Relaxed crystal structures

Cd3Te2S (Cmc21), relaxed in r2SCAN+rVV10:
{"group": "Cmc2_1", "cell": {"a": 13.363, "b": 7.673, "c": 7.272}, "sites": [["Cd", "8b", 0.1543, 0.1794, 0], ["Cd", "4a", 0, 0.3571, 0.4601], ["Te", "8b", 0.1627, 0.172, 0.6122], ["S", "4a", 0, 0.3424, 0.1102]]}

Cd2ZnSe2S (Imm2), relaxed in r2SCAN+rVV10:
{"group": "Imm2", "cell": {"a": 4.095, "b": 12.495, "c": 5.876}, "sites": [["Zn", "2a", 0, 0, 0], ["Cd", "4d", 0, 0.3416, 0.9758], ["S", "2b", 0, 0.5, 0.7068], ["Se", "4d", 0, 0.1577, 0.7552]]}
